Relaxed structures from a DFT study of P substituting for Sc at the Σ11 (113)[1-10] symmetric tilt grain boundary in L12 Al3Sc

They can include metastable forms and reference structures, such as a clean host or a free molecule. Learned potentials proposed many of the starting structures, and made any amorphous part.

A periodic cell (Al132PSc43), relaxed in r2SCAN with the first 24 atoms held:
176
Lattice="11.5587 0 0 -2.8897 9.5839 0 0 0 27.6791" pbc="T T T"
Al 4.335 4.705 0
Al 10.114 4.705 0
Sc 1.445 4.833 0
Sc 7.224 4.833 0
Al 0.033 9.565 0
Al 2.856 9.565 0
Al 5.812 9.565 0
Al 8.636 9.565 0
Al -0.01 2.573 1.354
Al 2.9 2.573 1.354
Al 5.769 2.573 1.354
Al 8.679 2.573 1.354
Al 1.445 7.404 1.386
Al 7.224 7.404 1.386
Sc -1.445 7.397 1.471
Sc 4.335 7.397 1.471
Sc -1.445 7.397 26.208
Sc 4.335 7.397 26.208
Al -0.01 2.573 26.325
Al 2.9 2.573 26.325
Al 5.769 2.573 26.325
Al 8.679 2.573 26.325
Al 1.445 7.404 26.293
Al 7.224 7.404 26.293
Sc 4.345 0.411 2.615
Sc 10.125 0.41 2.619
Al 1.456 0.466 2.56
Al 7.235 0.463 2.562
Al 0.018 5.19 2.553
Al 2.894 5.189 2.556
Al 5.798 5.189 2.555
Al 8.672 5.188 2.554
Sc 1.462 3.048 3.838
Al 4.351 3.046 3.81
Sc 7.242 3.045 3.837
Al 10.132 3.046 3.812
Al 0.019 7.844 3.855
Al 2.902 7.842 3.858
Al 5.797 7.84 3.854
Al 8.683 7.842 3.856
Sc -1.42 5.659 5.038
Sc 4.361 5.653 5.049
Al 0.028 0.872 5.072
Al 2.913 0.875 5.072
Al 5.806 0.87 5.07
Al 8.691 0.869 5.07
Al 1.468 5.668 5.057
Al 7.252 5.661 5.051
Al 0.03 3.491 6.308
Al 2.92 3.489 6.306
Al 5.815 3.482 6.308
Al 8.705 3.487 6.31
Al -1.415 8.272 6.322
Sc 1.47 8.286 6.318
Al 4.362 8.271 6.316
Sc 7.253 8.272 6.31
Sc 1.496 1.311 7.537
Sc 7.267 1.3 7.531
Al 10.16 1.308 7.529
Al 0.029 6.098 7.538
Al 2.92 6.101 7.538
Al 5.819 6.086 7.543
Al 8.709 6.091 7.543
Al 4.382 1.315 7.554
Al 1.5 3.927 8.792
Sc 4.378 3.929 8.767
Al 7.267 3.887 8.817
Sc 10.154 3.917 8.813
Al 0.039 8.727 8.788
Al 2.922 8.722 8.78
Al 5.823 8.708 8.768
Al 8.708 8.715 8.772
Al 0.092 1.748 9.979
Al 8.732 1.727 9.982
Al -1.405 6.542 10.028
Al 4.358 6.519 10.022
Sc 7.256 6.529 10.021
Sc 1.48 6.563 10.004
Al 5.801 1.735 10.074
Al 2.996 1.767 10.076
Al 5.769 4.362 11.241
Sc 4.387 9.116 11.206
Sc -1.422 9.17 11.223
Al 0.093 4.41 11.265
Al 2.962 4.351 11.309
Al 8.719 4.373 11.289
Al 7.275 9.126 11.277
Al 1.486 9.224 11.365
Al 7.569 2.083 12.443
Sc 10.328 2.204 12.378
Al 1.733 2.17 12.49
Al 0.024 7.019 12.475
Al 2.915 6.992 12.47
Al 5.8 7.003 12.491
Al 8.709 6.998 12.486
P 5.459 2.821 13.113
Sc 1.431 4.769 13.832
Al -1.443 4.889 13.834
Al 2.908 9.574 13.806
Al 5.755 9.577 13.829
Al 0.021 0.002 13.85
Sc 7.23 4.779 13.857
Al 4.296 4.956 13.871
Al -0.081 9.49 13.854
Al 1.297 2.168 15.163
Sc 4.173 2.21 15.186
Al -0.067 6.993 15.194
Al 2.846 7.044 15.183
Al 5.727 7.008 15.205
Al 8.629 7.025 15.194
Al 7.115 2.212 15.285
Sc 9.982 2.194 15.292
Al -0.047 4.387 16.386
Al 2.824 4.405 16.382
Al 5.717 4.403 16.427
Al 8.601 4.416 16.404
Al 7.171 9.135 16.403
Al 1.387 9.15 16.356
Sc 4.284 9.194 16.44
Sc -1.5 9.171 16.462
Al -0.064 1.752 17.673
Al 2.817 1.762 17.661
Al 5.695 1.757 17.663
Al 8.602 1.754 17.701
Al -1.49 6.548 17.654
Al 4.285 6.549 17.651
Sc 1.401 6.553 17.662
Sc 7.179 6.554 17.677
Al 1.391 3.933 18.883
Sc 4.273 3.937 18.888
Al 7.165 3.928 18.883
Sc 10.063 3.936 18.876
Al -0.038 8.724 18.898
Al 2.841 8.727 18.896
Al 5.735 8.725 18.904
Al 8.622 8.72 18.909
Sc 1.402 1.318 20.132
Al 4.289 1.322 20.141
Sc 7.176 1.316 20.141
Al 10.069 1.324 20.148
Al -0.041 6.106 20.137
Al 2.849 6.105 20.138
Al 5.734 6.105 20.144
Al 8.629 6.102 20.144
Al -0.034 3.5 21.369
Al 2.854 3.497 21.371
Al 5.742 3.497 21.372
Al 8.637 3.496 21.373
Al -1.477 8.28 21.361
Sc 1.413 8.288 21.366
Al 4.3 8.28 21.363
Sc 7.191 8.287 21.371
Al -0.023 0.881 22.607
Al 2.86 0.879 22.606
Al 5.756 0.879 22.609
Al 8.64 0.879 22.608
Sc -1.472 5.665 22.636
Al 1.417 5.672 22.626
Sc 4.306 5.665 22.635
Al 7.197 5.671 22.629
Sc 7.206 3.05 23.841
Sc 1.427 3.052 23.84
Al -0.014 7.848 23.823
Al 2.871 7.848 23.825
Al 5.763 7.848 23.824
Al 8.65 7.849 23.825
Al 4.316 3.051 23.868
Al 10.096 3.052 23.867
Sc 4.323 0.413 25.062
Sc 10.102 0.413 25.061
Al 1.433 0.467 25.119
Al 7.212 0.467 25.119
Al -0.003 5.19 25.123
Al 2.87 5.193 25.125
Al 5.775 5.189 25.124
Al 8.649 5.193 25.125

A periodic cell (Al132PSc43), relaxed in r2SCAN with the first 24 atoms held:
176
Lattice="11.5587 0 0 -2.8897 9.5839 0 0 0 27.6791" pbc="T T T"
Al 4.335 4.705 0
Al 10.114 4.705 0
Sc 1.445 4.833 0
Sc 7.224 4.833 0
Al 0.033 9.565 0
Al 2.856 9.565 0
Al 5.812 9.565 0
Al 8.636 9.565 0
Al -0.01 2.573 1.354
Al 2.9 2.573 1.354
Al 5.769 2.573 1.354
Al 8.679 2.573 1.354
Al 1.445 7.404 1.386
Al 7.224 7.404 1.386
Sc -1.445 7.397 1.471
Sc 4.335 7.397 1.471
Sc -1.445 7.397 26.208
Sc 4.335 7.397 26.208
Al -0.01 2.573 26.325
Al 2.9 2.573 26.325
Al 5.769 2.573 26.325
Al 8.679 2.573 26.325
Al 1.445 7.404 26.293
Al 7.224 7.404 26.293
Al 2.883 5.19 2.549
Al 5.787 5.189 2.549
Al 8.66 5.191 2.549
Sc 4.334 0.412 2.613
Sc 10.114 0.412 2.612
Al 1.445 0.466 2.554
Al 7.223 0.466 2.555
Al 0.008 5.19 2.55
Sc 1.446 3.047 3.827
Al 4.335 3.049 3.804
Sc 7.224 3.049 3.831
Al 10.114 3.051 3.804
Al 0.003 7.844 3.849
Al 2.888 7.844 3.85
Al 5.782 7.843 3.848
Al 8.665 7.843 3.847
Sc -1.446 5.663 5.033
Al 1.445 5.664 5.042
Sc 4.336 5.66 5.035
Al 7.224 5.666 5.044
Al 0.003 0.877 5.061
Al 2.888 0.875 5.063
Al 5.782 0.875 5.062
Al 8.664 0.875 5.06
Al 0 3.495 6.294
Al 2.89 3.492 6.295
Al 5.778 3.494 6.295
Al 8.667 3.496 6.295
Al -1.443 8.273 6.307
Sc 1.447 8.276 6.303
Al 4.338 8.273 6.306
Sc 7.225 8.279 6.293
Sc 1.446 1.31 7.527
Al 4.335 1.317 7.514
Sc 7.224 1.309 7.524
Al 10.112 1.314 7.509
Al -0.002 6.091 7.526
Al 2.897 6.092 7.529
Al 5.78 6.097 7.533
Al 8.668 6.099 7.529
Al 1.436 3.92 8.779
Sc 4.333 3.929 8.784
Al 7.219 3.927 8.781
Sc 10.105 3.929 8.777
Al 0.008 8.713 8.764
Al 2.896 8.713 8.763
Al 5.79 8.714 8.759
Al 8.668 8.712 8.761
Al -0.027 1.736 9.948
Al 2.882 1.746 9.967
Al 5.782 1.75 9.967
Al 8.66 1.753 9.968
Al -1.431 6.534 10.026
Sc 1.455 6.538 9.982
Al 4.341 6.548 10.03
Sc 7.228 6.54 10.014
Sc -1.428 9.176 11.212
Sc 4.349 9.203 11.211
Al 0.017 4.401 11.3
Al 2.852 4.434 11.302
Al 5.759 4.408 11.308
Al 8.662 4.402 11.271
Al 1.462 9.094 11.267
Al 7.244 9.131 11.272
Sc 4.327 2.14 12.339
Al 1.337 2.18 12.34
Sc 10.074 2.186 12.351
Al 7.208 2.207 12.451
Al 0.046 6.959 12.49
Al 2.901 7.018 12.483
Al 8.727 7.011 12.49
Al 5.803 7.059 12.478
Al 5.818 0.02 13.839
Al 8.621 0.035 13.838
Al 0.05 0.076 13.839
P 2.598 3.548 13.836
Al -1.279 4.84 13.838
Sc 7.267 4.8 13.839
Al 4.404 5.077 13.837
Al -0.009 9.482 13.837
Al 7.202 2.208 15.225
Al 0.044 6.959 15.188
Al 2.901 7.02 15.193
Al 8.726 7.012 15.188
Al 5.801 7.061 15.198
Sc 4.322 2.142 15.338
Al 1.33 2.183 15.332
Sc 10.067 2.188 15.326
Al 0.014 4.402 16.377
Al 2.849 4.437 16.374
Al 5.757 4.408 16.369
Al 8.658 4.403 16.407
Al 1.459 9.094 16.408
Al 7.242 9.131 16.404
Sc -1.43 9.179 16.465
Sc 4.346 9.204 16.467
Al 4.339 6.55 17.649
Al -0.029 1.739 17.728
Al 2.879 1.747 17.71
Al 5.779 1.752 17.71
Al 8.658 1.754 17.71
Al -1.433 6.536 17.651
Sc 1.454 6.539 17.696
Sc 7.226 6.541 17.663
Al 1.434 3.922 18.899
Sc 4.331 3.931 18.893
Al 7.217 3.929 18.896
Sc 10.103 3.929 18.901
Al 0.005 8.713 18.912
Al 2.894 8.716 18.915
Al 5.786 8.714 18.919
Al 8.665 8.713 18.916
Sc 1.444 1.311 20.15
Al 2.896 6.093 20.149
Al 5.778 6.099 20.145
Al 8.665 6.099 20.149
Al 4.334 1.318 20.163
Sc 7.223 1.311 20.154
Al 10.11 1.315 20.169
Al -0.004 6.092 20.152
Al -0.001 3.496 21.384
Al 2.888 3.494 21.384
Al 5.776 3.495 21.383
Al 8.666 3.497 21.384
Al -1.446 8.273 21.369
Sc 1.446 8.277 21.375
Al 4.337 8.274 21.371
Sc 7.223 8.28 21.385
Al 0.002 0.877 22.617
Al 2.888 0.876 22.615
Al 5.781 0.875 22.616
Al 8.665 0.876 22.619
Sc -1.448 5.663 22.645
Al 1.444 5.665 22.637
Sc 4.334 5.66 22.643
Al 7.223 5.666 22.634
Sc 7.223 3.049 23.847
Al 0.002 7.844 23.828
Al 2.888 7.844 23.829
Al 5.781 7.844 23.83
Al 8.665 7.843 23.832
Sc 1.445 3.048 23.852
Al 4.334 3.049 23.874
Al 10.113 3.051 23.875
Sc 4.335 0.412 25.065
Sc 10.115 0.412 25.066
Al 1.445 0.466 25.126
Al 7.223 0.467 25.125
Al 0.008 5.19 25.128
Al 2.88 5.191 25.13
Al 5.787 5.189 25.13
Al 8.659 5.191 25.13

A periodic cell (Al132PSc43), relaxed in r2SCAN with the first 24 atoms held:
176
Lattice="11.5587 0 0 -2.8897 9.5839 0 0 0 27.6791" pbc="T T T"
Al 4.335 4.705 0
Al 10.114 4.705 0
Sc 1.445 4.833 0
Sc 7.224 4.833 0
Al 0.033 9.565 0
Al 2.856 9.565 0
Al 5.812 9.565 0
Al 8.636 9.565 0
Al -0.01 2.573 1.354
Al 2.9 2.573 1.354
Al 5.769 2.573 1.354
Al 8.679 2.573 1.354
Al 1.445 7.404 1.386
Al 7.224 7.404 1.386
Sc -1.445 7.397 1.471
Sc 4.335 7.397 1.471
Sc -1.445 7.397 26.208
Sc 4.335 7.397 26.208
Al -0.01 2.573 26.325
Al 2.9 2.573 26.325
Al 5.769 2.573 26.325
Al 8.679 2.573 26.325
Al 1.445 7.404 26.293
Al 7.224 7.404 26.293
Al 0.018 5.19 2.55
Sc 4.345 0.413 2.614
Sc 10.125 0.413 2.615
Al 1.455 0.465 2.56
Al 7.235 0.466 2.556
Al 2.895 5.19 2.555
Al 5.799 5.19 2.557
Al 8.672 5.188 2.554
Sc 1.462 3.048 3.829
Sc 7.242 3.046 3.841
Al 4.351 3.051 3.811
Al 10.133 3.051 3.808
Al 0.017 7.845 3.845
Al 2.905 7.844 3.849
Al 5.799 7.845 3.852
Al 8.68 7.844 3.853
Sc -1.418 5.662 5.037
Al 1.474 5.663 5.045
Sc 4.365 5.664 5.05
Al 0.029 0.875 5.069
Al 2.911 0.879 5.067
Al 5.804 0.873 5.066
Al 8.695 0.875 5.069
Al 7.25 5.67 5.054
Al 0.037 3.492 6.299
Al 2.928 3.49 6.303
Al 5.813 3.493 6.311
Al 8.711 3.499 6.309
Al -1.421 8.275 6.307
Sc 1.47 8.276 6.282
Al 4.363 8.279 6.322
Sc 7.248 8.287 6.306
Sc 1.492 1.306 7.543
Al 4.384 1.301 7.528
Sc 7.274 1.315 7.515
Al 10.153 1.319 7.537
Al 0.038 6.101 7.518
Al 2.932 6.102 7.531
Al 5.817 6.107 7.548
Al 8.706 6.106 7.531
Al 0.04 8.706 8.737
Al 1.51 3.919 8.779
Sc 4.393 3.93 8.799
Al 7.29 3.92 8.798
Sc 10.182 3.949 8.796
Al 2.954 8.702 8.784
Al 5.777 8.736 8.849
Al 8.689 8.72 8.776
Al 2.972 1.741 9.999
Al 5.908 1.689 9.957
Al 8.734 1.707 10.016
Al 0.074 1.759 9.98
Sc 1.481 6.517 9.977
Sc 7.278 6.537 10.001
Al -1.395 6.564 10.029
Al 4.376 6.602 10.056
Al 1.437 9.085 11.148
Sc -1.414 9.19 11.221
Al 0.086 4.421 11.277
Al 2.963 4.384 11.291
Al 5.853 4.406 11.272
Al 8.751 4.426 11.28
Al 7.183 9.147 11.294
P 6.534 0.107 11.93
Sc 4.506 2.16 12.388
Sc 10.288 2.233 12.374
Al 7.454 2.29 12.443
Al 2.973 7.033 12.417
Al 5.79 7.067 12.438
Al 1.587 2.185 12.459
Al 0.061 7.047 12.491
Al 8.699 7.034 12.48
Al 0.034 0.011 13.841
Sc 1.44 4.745 13.842
Sc 7.224 4.774 13.842
Al -1.444 4.892 13.838
Al 4.329 4.896 13.838
Al 5.746 9.573 13.796
Al 2.822 0.01 13.865
Al 5.643 0.038 14.134
Al 5.728 7.016 15.146
Al 1.313 2.175 15.215
Al 7.076 2.196 15.21
Al -0.046 7.012 15.193
Al 2.857 7.017 15.163
Al 8.647 7.027 15.181
Sc 4.189 2.2 15.339
Sc 9.982 2.187 15.284
Al -0.054 4.389 16.382
Al 2.816 4.408 16.402
Al 5.724 4.4 16.384
Al 8.598 4.404 16.393
Al 7.181 9.13 16.381
Al 1.372 9.131 16.485
Sc -1.487 9.174 16.473
Sc 4.301 9.177 16.46
Al 4.287 6.542 17.641
Al -0.067 1.742 17.679
Al 2.814 1.751 17.716
Al 5.723 1.755 17.699
Al 8.601 1.752 17.688
Al -1.493 6.537 17.652
Sc 1.4 6.539 17.677
Sc 7.178 6.546 17.661
Al 1.391 3.927 18.895
Sc 4.282 3.936 18.88
Al 7.172 3.929 18.89
Sc 10.062 3.928 18.876
Al -0.046 8.709 18.926
Al 2.847 8.712 18.919
Al 5.741 8.715 18.904
Al 8.621 8.713 18.909
Sc 1.397 1.31 20.149
Sc 7.185 1.312 20.146
Al -0.043 6.096 20.146
Al 2.852 6.099 20.146
Al 5.738 6.1 20.14
Al 8.631 6.097 20.142
Al 4.292 1.318 20.157
Al 10.069 1.319 20.151
Al -0.037 3.494 21.375
Al 2.857 3.495 21.377
Al 5.744 3.496 21.374
Al 8.635 3.496 21.373
Al -1.478 8.274 21.371
Sc 1.413 8.281 21.381
Al 4.303 8.275 21.367
Sc 7.192 8.282 21.372
Al -0.024 0.877 22.613
Al 2.861 0.877 22.613
Al 5.757 0.877 22.612
Al 8.641 0.876 22.611
Sc -1.472 5.661 22.64
Al 1.419 5.666 22.63
Sc 4.308 5.663 22.639
Al 7.198 5.667 22.627
Sc 1.427 3.049 23.845
Sc 7.206 3.049 23.843
Al -0.015 7.844 23.827
Al 2.871 7.845 23.829
Al 5.766 7.845 23.826
Al 8.65 7.845 23.828
Al 10.096 3.049 23.871
Al 4.316 3.051 23.87
Sc 4.323 0.412 25.063
Sc 10.102 0.411 25.064
Al 1.433 0.467 25.124
Al 7.213 0.467 25.122
Al -0.003 5.189 25.125
Al 2.87 5.191 25.127
Al 5.776 5.188 25.125
Al 8.649 5.192 25.127

A periodic cell (Al132PSc43), relaxed in r2SCAN with the first 24 atoms held:
176
Lattice="11.5587 0 0 -2.8897 9.5839 0 0 0 27.6791" pbc="T T T"
Al 4.335 4.705 0
Al 10.114 4.705 0
Sc 1.445 4.833 0
Sc 7.224 4.833 0
Al 0.033 9.565 0
Al 2.856 9.565 0
Al 5.812 9.565 0
Al 8.636 9.565 0
Al -0.01 2.573 1.354
Al 2.9 2.573 1.354
Al 5.769 2.573 1.354
Al 8.679 2.573 1.354
Al 1.445 7.404 1.386
Al 7.224 7.404 1.386
Sc -1.445 7.397 1.471
Sc 4.335 7.397 1.471
Sc -1.445 7.397 26.208
Sc 4.335 7.397 26.208
Al -0.01 2.573 26.325
Al 2.9 2.573 26.325
Al 5.769 2.573 26.325
Al 8.679 2.573 26.325
Al 1.445 7.404 26.293
Al 7.224 7.404 26.293
Sc 4.333 0.41 2.609
Sc 10.114 0.408 2.616
Al 1.445 0.465 2.556
Al 7.224 0.467 2.557
Al 0.008 5.189 2.55
Al 2.883 5.19 2.551
Al 5.789 5.19 2.554
Al 8.66 5.191 2.553
Sc 1.445 3.046 3.83
Al 4.335 3.048 3.806
Al 10.113 3.048 3.805
Sc 7.225 3.051 3.84
Al 0.001 7.842 3.85
Al 2.887 7.842 3.849
Al 5.784 7.838 3.855
Al 8.666 7.84 3.855
Sc -1.447 5.659 5.035
Al 1.445 5.667 5.042
Sc 4.339 5.657 5.038
Al 0.004 0.872 5.068
Al 2.885 0.872 5.063
Al 5.779 0.872 5.058
Al 8.668 0.871 5.064
Al 7.226 5.669 5.065
Al -0.003 3.493 6.291
Al 2.891 3.494 6.291
Al 5.781 3.493 6.304
Al 8.671 3.489 6.303
Al -1.455 8.269 6.321
Sc 1.444 8.278 6.299
Al 4.345 8.262 6.316
Sc 7.225 8.277 6.303
Sc 1.443 1.319 7.53
Al 4.336 1.313 7.51
Sc 7.227 1.291 7.507
Al 10.112 1.294 7.525
Al -0.007 6.096 7.523
Al 2.894 6.098 7.523
Al 5.816 6.101 7.606
Al 8.636 6.099 7.604
Al 1.444 3.934 8.778
Sc 4.317 3.928 8.765
Al 7.224 3.945 8.76
Sc 10.131 3.915 8.766
Al 0.004 8.724 8.755
Al 2.885 8.72 8.755
Al 5.809 8.661 8.804
Al 8.643 8.664 8.805
Al 5.787 1.761 9.947
Al 8.656 1.746 9.957
Al 0.001 1.751 9.981
Al 2.895 1.766 9.972
Al -1.476 6.563 9.981
Sc 1.444 6.551 9.972
Al 4.364 6.568 9.983
Al 5.755 4.378 11.191
Al 8.693 4.37 11.191
P 7.228 6.297 11.23
Al 7.224 9.038 11.197
Sc -1.411 9.221 11.209
Sc 4.301 9.227 11.206
Al 0.005 4.422 11.26
Al 2.887 4.428 11.262
Al 1.447 9.138 11.251
Al 1.447 2.2 12.444
Sc 4.345 2.204 12.358
Al 7.228 2.215 12.431
Sc 10.106 2.212 12.361
Al 0.036 7.011 12.444
Al 2.853 7.01 12.443
Al 5.533 7.131 12.667
Al 8.915 7.134 12.672
Al 2.855 0.035 13.832
Al 5.811 0.038 13.832
Al 0.031 0.069 13.84
Al 8.636 0.07 13.835
Sc 1.445 4.762 13.816
Sc 7.224 4.819 13.788
Al -1.428 4.869 13.85
Al 4.316 4.876 13.852
Al 1.443 2.2 15.228
Al 7.215 2.214 15.213
Al -0.015 7.022 15.175
Al 2.901 7.023 15.175
Sc 4.327 2.198 15.309
Sc 10.111 2.189 15.308
Al 5.785 7.012 15.269
Al 8.659 7.01 15.271
Al 0.002 4.412 16.385
Al 2.881 4.416 16.387
Al 5.787 4.404 16.395
Al 8.659 4.404 16.396
Al 1.443 9.128 16.388
Al 7.222 9.139 16.428
Sc -1.445 9.189 16.453
Sc 4.33 9.194 16.451
Al 0 1.756 17.695
Al 2.885 1.754 17.691
Al 5.779 1.756 17.688
Al 8.663 1.757 17.693
Al -1.441 6.546 17.658
Sc 1.443 6.55 17.672
Al 4.327 6.549 17.657
Sc 7.222 6.546 17.702
Al 1.443 3.932 18.891
Sc 4.331 3.936 18.883
Al 7.222 3.928 18.893
Sc 10.114 3.937 18.885
Al 0.003 8.723 18.907
Al 2.883 8.724 18.906
Al 5.776 8.724 18.915
Al 8.667 8.725 18.916
Sc 1.445 1.317 20.147
Sc 7.221 1.318 20.145
Al 0 6.102 20.147
Al 2.886 6.102 20.146
Al 4.333 1.323 20.154
Al 10.112 1.323 20.155
Al 5.774 6.101 20.153
Al 8.67 6.1 20.154
Al -0.001 3.499 21.376
Al 2.889 3.499 21.377
Al 5.776 3.498 21.378
Al 8.669 3.498 21.379
Al -1.445 8.279 21.368
Sc 1.443 8.286 21.375
Al 4.331 8.279 21.368
Sc 7.222 8.284 21.378
Al 0.002 0.879 22.612
Al 2.887 0.88 22.612
Al 5.781 0.879 22.612
Al 8.665 0.88 22.612
Sc -1.445 5.664 22.642
Al 1.444 5.67 22.63
Sc 4.332 5.664 22.641
Al 7.223 5.669 22.633
Sc 1.444 3.051 23.845
Sc 7.223 3.05 23.846
Al 0.003 7.847 23.828
Al 2.886 7.846 23.828
Al 5.78 7.848 23.828
Al 8.666 7.847 23.828
Al 4.334 3.052 23.871
Al 10.113 3.051 23.871
Sc 4.334 0.413 25.064
Sc 10.114 0.413 25.064
Al 1.445 0.468 25.123
Al 7.223 0.468 25.123
Al 0.009 5.191 25.125
Al 2.88 5.192 25.127
Al 5.786 5.189 25.127
Al 8.659 5.192 25.128

A periodic cell (Al132PSc43), relaxed in r2SCAN with the first 24 atoms held:
176
Lattice="11.5587 0 0 -2.8897 9.5839 0 0 0 27.6791" pbc="T T T"
Al 4.335 4.705 0
Al 10.114 4.705 0
Sc 1.445 4.833 0
Sc 7.224 4.833 0
Al 0.033 9.565 0
Al 2.856 9.565 0
Al 5.812 9.565 0
Al 8.636 9.565 0
Al -0.01 2.573 1.354
Al 2.9 2.573 1.354
Al 5.769 2.573 1.354
Al 8.679 2.573 1.354
Al 1.445 7.404 1.386
Al 7.224 7.404 1.386
Sc -1.445 7.397 1.471
Sc 4.335 7.397 1.471
Sc -1.445 7.397 26.208
Sc 4.335 7.397 26.208
Al -0.01 2.573 26.325
Al 2.9 2.573 26.325
Al 5.769 2.573 26.325
Al 8.679 2.573 26.325
Al 1.445 7.404 26.293
Al 7.224 7.404 26.293
Sc 4.331 0.414 2.617
Sc 10.109 0.414 2.619
Al 1.441 0.468 2.562
Al 7.221 0.467 2.567
Al 0.006 5.192 2.557
Al 2.88 5.194 2.561
Al 5.784 5.192 2.561
Al 8.657 5.192 2.557
Sc 1.44 3.054 3.84
Al 4.329 3.052 3.816
Sc 7.218 3.053 3.846
Al 10.108 3.053 3.814
Al 5.774 7.849 3.859
Al -0.001 7.851 3.858
Al 2.884 7.85 3.861
Al 8.661 7.85 3.854
Sc -1.452 5.667 5.039
Al -0.008 0.883 5.07
Al 2.882 0.884 5.075
Al 5.775 0.883 5.081
Al 8.657 0.882 5.078
Al 1.439 5.675 5.061
Sc 4.329 5.666 5.057
Al 7.218 5.675 5.056
Al -0.013 3.502 6.313
Al 2.88 3.498 6.316
Al 5.77 3.498 6.325
Al 8.664 3.501 6.319
Al -1.453 8.28 6.311
Sc 1.439 8.301 6.333
Al 4.326 8.291 6.325
Sc 7.212 8.291 6.314
Sc 1.427 1.314 7.529
Al 10.096 1.326 7.541
Al -0.009 6.104 7.539
Al 8.665 6.106 7.539
Al 4.311 1.328 7.563
Sc 7.208 1.326 7.556
Al 2.885 6.112 7.553
Al 5.77 6.113 7.554
Al 1.448 3.919 8.8
Al 7.213 3.943 8.824
Sc 10.105 3.936 8.826
Sc 4.325 3.954 8.804
Al -0.023 8.73 8.768
Al 2.865 8.748 8.812
Al 5.755 8.732 8.794
Al 8.648 8.725 8.764
Al 0.005 1.75 9.991
Al 2.884 1.758 10.049
Al 8.642 1.76 10.016
Al -1.439 6.542 10.029
Sc 1.455 6.537 10.009
Sc 7.228 6.567 10.01
Al 5.721 1.833 10.059
Al 4.339 6.536 10.059
Sc -1.507 9.15 11.205
Al 1.321 9.091 11.215
Al 2.948 4.31 11.344
Al 0.046 4.38 11.288
Al 5.76 4.394 11.341
Al 8.664 4.421 11.296
Al 7.202 9.137 11.275
Sc 4.293 9.198 11.278
Sc 10.15 2.193 12.376
P 5.092 1.291 12.506
Al 1.586 2.132 12.477
Al 7.296 2.285 12.515
Al -0.013 6.986 12.481
Al 2.883 6.964 12.493
Al 5.779 7.032 12.483
Al 8.668 7.014 12.489
Al 0.008 0.014 13.844
Sc 1.436 4.724 13.838
Al -1.435 4.857 13.835
Al 4.355 4.962 13.815
Al -0.156 9.461 13.818
Al 8.723 0.023 13.863
Sc 7.26 4.801 13.864
Al 3.166 9.283 13.981
Sc 4.375 2.15 14.955
Al 1.45 2.145 15.189
Al 2.916 6.927 15.228
Al -0.004 6.973 15.194
Al 5.78 7.026 15.193
Al 8.693 7.007 15.195
Al 7.284 2.195 15.262
Sc 10.15 2.195 15.324
Al 2.917 4.335 16.346
Al 5.771 4.361 16.343
Al 1.458 9.131 16.329
Al 0.034 4.376 16.394
Al 8.679 4.39 16.399
Al 7.244 9.114 16.404
Sc -1.44 9.149 16.456
Sc 4.367 9.161 16.487
Al 2.929 1.736 17.602
Al 5.77 1.745 17.619
Al 4.347 6.514 17.643
Al 0.026 1.733 17.686
Al 8.682 1.743 17.691
Al -1.433 6.53 17.655
Sc 1.459 6.531 17.658
Sc 7.228 6.523 17.662
Al 1.466 3.907 18.867
Sc 4.347 3.919 18.864
Al 7.229 3.906 18.867
Sc 10.13 3.915 18.87
Al 0.017 8.71 18.888
Al 2.886 8.712 18.891
Al 5.799 8.703 18.91
Al 8.68 8.698 18.906
Sc 1.463 1.302 20.122
Al 4.345 1.31 20.117
Sc 7.228 1.301 20.125
Al 0.01 6.089 20.134
Al 2.899 6.085 20.129
Al 5.788 6.082 20.133
Al 8.681 6.087 20.136
Al 10.126 1.308 20.152
Al 0.01 3.485 21.365
Al 2.899 3.484 21.358
Al 5.786 3.483 21.36
Al 8.677 3.484 21.364
Al -1.435 8.267 21.355
Sc 1.453 8.277 21.356
Al 4.341 8.268 21.357
Sc 7.232 8.27 21.368
Al 0.011 0.869 22.602
Al 2.893 0.87 22.599
Al 5.79 0.87 22.6
Al 8.671 0.87 22.603
Sc -1.438 5.655 22.632
Al 1.451 5.662 22.618
Sc 4.341 5.654 22.626
Al 7.231 5.659 22.623
Sc 1.45 3.044 23.836
Sc 7.227 3.043 23.838
Al 0.007 7.841 23.819
Al 2.892 7.839 23.819
Al 5.784 7.84 23.821
Al 8.672 7.841 23.822
Al 4.339 3.045 23.861
Al 10.119 3.043 23.863
Sc 4.338 0.41 25.058
Sc 10.117 0.409 25.06
Al 1.448 0.464 25.117
Al 7.226 0.463 25.116
Al 0.011 5.188 25.121
Al 2.884 5.189 25.12
Al 5.79 5.187 25.12
Al 8.663 5.188 25.122
